Relaxed structures: I-42d SiO2(110) on R-3m Bi2Te3(0001)

4 cells of SiO2(110) on 6 of Bi2Te3(0001), with [001] along [10-10]; the film is strained by +4.3% and −4.6% in the plane and −0.6% along its normal. The learned potential PET-MAD placed the film on the substrate, for up to three pairs of terminations. DFT then relaxed up to 6 Å on each side of the interface, with the rest of the substrate held and the rest of the film rigid, and the same atoms of each slab alone.

The strained slab of I-42d SiO2(110) alone (88 O and 44 Si atoms), relaxed in r2SCAN+rVV10:
132
Lattice="0 7.6092 0 -13.1796 0 0 0 0 33.6" pbc="T T F"
O -6.727 6.347 7.324
O -0.132 6.338 7.325
Si -12.493 6.489 8.592
Si -5.902 6.49 8.589
O -11.184 5.336 8.717
O -4.593 5.336 8.704
O -11.881 0.379 9.004
O -5.288 0.378 9.006
Si -10.229 4.167 9.024
Si -3.639 4.168 9.019
O -8.681 4.436 9.163
O -2.092 4.437 9.162
O -10.588 2.658 9.298
O -3.999 2.66 9.298
O -6.624 6.047 10.032
O -0.041 6.054 10.035
Si -11.525 1.504 10.064
Si -4.935 1.505 10.064
Si -7.999 5.34 10.363
Si -1.413 5.341 10.365
O -12.67 2.465 10.707
O -6.081 2.465 10.706
O -9.185 6.373 10.73
O -2.601 6.371 10.732
O -10.796 0.789 11.326
O -4.206 0.792 11.328
O -7.75 4.302 11.591
O -1.16 4.302 11.591
Si -9.71 7.349 11.895
Si -3.122 7.35 11.896
Si -13.032 3.418 11.969
Si -6.442 3.418 11.969
O -8.481 0.65 12.396
O -1.89 0.649 12.396
O -11.816 4.413 12.394
O -5.226 4.413 12.395
O -10.221 6.397 13.104
O -3.632 6.399 13.107
O -6.803 2.489 13.236
O -0.213 2.489 13.236
Si -8.076 1.577 13.633
Si -1.486 1.577 13.633
Si -11.37 5.382 13.633
Si -4.781 5.382 13.633
O -9.281 2.54 14.112
O -2.692 2.54 14.112
O -12.576 6.345 14.112
O -5.987 6.345 14.112
O -7.638 0.634 14.87
O -1.048 0.634 14.87
O -10.933 4.439 14.87
O -4.343 4.439 14.87
Si -9.724 3.48 15.35
Si -3.134 3.48 15.35
Si -13.019 7.285 15.35
Si -6.429 7.285 15.35
O -11.812 0.636 15.832
O -5.223 0.636 15.832
O -8.517 4.441 15.832
O -1.928 4.441 15.832
O -10.16 2.534 16.585
O -3.571 2.534 16.585
O -6.866 6.339 16.585
O -0.276 6.339 16.585
Si -11.37 1.577 17.068
Si -4.781 1.577 17.068
Si -8.076 5.382 17.068
Si -1.486 5.382 17.068
O -12.576 2.54 17.547
O -5.987 2.54 17.547
O -9.281 6.345 17.547
O -2.692 6.345 17.547
O -10.933 0.634 18.305
O -4.343 0.634 18.305
O -7.638 4.439 18.305
O -1.048 4.439 18.305
Si -13.019 3.48 18.785
Si -6.429 3.48 18.785
Si -9.724 7.285 18.785
Si -3.134 7.285 18.785
O -8.517 0.636 19.267
O -1.928 0.636 19.267
O -11.812 4.441 19.267
O -5.223 4.441 19.267
O -6.866 2.534 20.02
O -0.276 2.534 20.02
O -10.16 6.339 20.02
O -3.571 6.339 20.02
Si -8.076 1.577 20.503
Si -1.486 1.577 20.503
Si -11.37 5.382 20.503
Si -4.781 5.382 20.503
O -9.281 2.54 20.982
O -2.692 2.54 20.982
O -12.576 6.345 20.982
O -5.987 6.345 20.982
O -7.622 0.654 21.749
O -1.032 0.654 21.749
O -10.917 4.459 21.749
O -4.327 4.459 21.749
Si -9.727 3.472 22.221
Si -3.137 3.472 22.221
Si -13.022 7.277 22.221
Si -6.432 7.277 22.221
O -11.775 0.558 22.736
O -5.186 0.558 22.736
O -8.48 4.363 22.736
O -1.891 4.363 22.736
O -10.218 2.546 23.442
O -3.629 2.546 23.442
O -6.924 6.351 23.442
O -0.334 6.351 23.442
Si -11.329 1.501 23.965
Si -4.739 1.501 23.965
Si -8.034 5.306 23.965
Si -1.445 5.306 23.965
O -12.615 2.333 24.512
O -6.025 2.333 24.512
O -9.32 6.137 24.512
O -2.73 6.137 24.512
O -10.695 0.615 25.154
O -4.105 0.615 25.154
O -7.4 4.419 25.154
O -0.81 4.419 25.154
Si -12.639 3.627 25.482
Si -6.049 3.627 25.482
Si -9.344 7.431 25.482
Si -2.754 7.431 25.482
O -8.218 0.252 26.393
O -1.628 0.252 26.393
O -11.513 4.057 26.393
O -4.923 4.057 26.393
